Relaxed structures: P4/mmm FePt(001) on P63mc GaN(11-20)

4 cells of FePt(001) on 1 of GaN(11-20), with [010] along [0001]; the film is strained by +1.1% and −5.0% in the plane and +2.2% along its normal. The learned potential PET-MAD placed the film on the substrate, for up to three pairs of terminations. DFT then relaxed up to 6 Å on each side of the interface, with the rest of the substrate held and the rest of the film rigid, and the same atoms of each slab alone.

The interface (16 Fe, 24 Ga, 24 N and 16 Pt atoms), relaxed in r2SCAN+rVV10:
80
Lattice="5.1828 0 0 0 5.512 0 0 0 46.08" pbc="T T F"
N 3.25 0.934 6.782
N 0.658 4.575 6.783
Ga 5.057 0.725 7.01
Ga 2.465 4.783 7.008
Ga 2.592 1.857 8.331
Ga 5.181 3.653 8.33
N 0.642 1.835 8.369
N 3.233 3.675 8.369
N 3.223 0.927 9.959
Ga 5.177 0.911 9.986
N 0.632 4.583 9.958
Ga 2.586 4.6 9.986
N 0.639 1.837 11.553
Ga 2.591 1.837 11.553
Ga 0 3.675 11.553
N 3.23 3.675 11.553
Ga 0 0.919 13.144
N 3.23 0.919 13.144
N 0.639 4.593 13.144
Ga 2.591 4.593 13.144
N 0.639 1.837 14.735
Ga 2.591 1.837 14.735
Ga 0 3.675 14.735
N 3.23 3.675 14.735
Ga 0 0.919 16.327
N 3.23 0.919 16.327
N 0.639 4.593 16.327
Ga 2.591 4.593 16.327
N 0.639 1.837 17.918
Ga 2.591 1.837 17.918
Ga 0 3.675 17.918
N 3.23 3.675 17.918
Ga 0.001 0.913 19.503
N 3.234 0.914 19.495
N 0.641 4.595 19.494
Ga 2.591 4.592 19.514
Ga 2.597 1.842 21.078
N 0.653 1.855 21.09
N 3.239 3.669 21.104
Ga 5.181 3.671 21.082
Ga 0.016 0.939 22.649
N 3.247 0.903 22.623
N 0.681 4.618 22.576
Ga 2.626 4.562 22.727
Ga 2.876 1.748 24.306
N 2.937 3.656 24.425
Ga 0.285 4.476 24.434
N 0.332 0.992 24.596
Fe 1.588 0.786 26.112
Fe 4.244 0.802 26.121
Fe 1.677 3.479 26.095
Fe 4.156 3.458 26.096
Pt 0.323 4.878 27.943
Pt 0.323 2.141 28
Pt 2.913 2.145 27.993
Pt 2.914 4.907 27.954
Fe 1.612 0.74 29.876
Fe 4.212 0.741 29.876
Fe 1.623 3.518 29.882
Fe 4.201 3.518 29.881
Pt 0.319 2.125 31.78
Pt 2.911 2.125 31.78
Pt 0.319 4.881 31.78
Pt 2.911 4.881 31.78
Fe 1.615 0.747 33.675
Fe 4.206 0.747 33.675
Fe 1.615 3.503 33.675
Fe 4.206 3.503 33.675
Pt 0.319 2.125 35.569
Pt 2.911 2.125 35.569
Pt 0.319 4.881 35.569
Pt 2.911 4.881 35.569
Fe 1.615 0.747 37.464
Fe 4.206 0.747 37.464
Fe 1.615 3.503 37.464
Fe 4.206 3.503 37.464
Pt 0.319 2.125 39.359
Pt 2.911 2.125 39.359
Pt 0.319 4.881 39.359
Pt 2.911 4.881 39.359

The strained slab of P4/mmm FePt(001) alone (16 Fe and 16 Pt atoms), relaxed in r2SCAN+rVV10:
32
Lattice="5.1828 0 0 0 5.512 0 0 0 26.88" pbc="T T F"
Fe 1.58 0.574 6.819
Fe 4.171 0.574 6.819
Fe 1.58 3.33 6.819
Fe 4.171 3.33 6.819
Pt 0.284 1.952 8.688
Pt 2.876 1.952 8.688
Pt 0.284 4.708 8.688
Pt 2.876 4.708 8.688
Fe 1.58 0.574 10.599
Fe 4.171 0.574 10.599
Fe 1.58 3.33 10.599
Fe 4.171 3.33 10.599
Pt 0.284 1.952 12.493
Pt 2.876 1.952 12.493
Pt 0.284 4.708 12.493
Pt 2.876 4.708 12.493
Fe 1.58 0.574 14.387
Fe 4.171 0.574 14.387
Fe 1.58 3.33 14.387
Fe 4.171 3.33 14.387
Pt 0.284 1.952 16.282
Pt 2.876 1.952 16.282
Pt 0.284 4.708 16.282
Pt 2.876 4.708 16.282
Fe 1.58 0.574 18.177
Fe 4.171 0.574 18.177
Fe 1.58 3.33 18.177
Fe 4.171 3.33 18.177
Pt 0.284 1.952 20.071
Pt 2.876 1.952 20.071
Pt 0.284 4.708 20.071
Pt 2.876 4.708 20.071
